Relaxed crystal structures

Ni3AuSb8 (R-3), relaxed in r2SCAN:
{"group": "R-3", "cell": {"a": 9.039, "c": 10.997}, "sites": [["Ni", "9d", 0.5, 0, 0.5], ["Au", "3b", 0, 0, 0.5], ["Sb", "6c", 0, 0, 0.1311], ["Sb", "18f", 0.0067, 0.2671, 0.6298]]}

Cs2NiSb2 (Imma), relaxed in r2SCAN:
{"group": "Imma", "cell": {"a": 7.81, "b": 6.297, "c": 26.952}, "sites": [["Cs", "4e", 0, 0.25, 0.555], ["Cs", "4e", 0, 0.25, 0.8851], ["Ni", "4a", 0, 0, 0], ["Sb", "8i", 0.1789, 0.25, 0.0519]]}

Cs2NiSb2 (I4/mmm), relaxed in r2SCAN:
{"group": "I4/mmm", "cell": {"a": 13.488, "c": 9.903}, "sites": [["Cs", "8h", 0.2761, 0.2761, 0], ["Cs", "4e", 0, 0, 0.3236], ["Cs", "4d", 0, 0.5, 0.25], ["Ni", "8h", 0.0997, 0.0997, 0], ["Sb", "16n", 0, 0.2237, 0.1406]]}
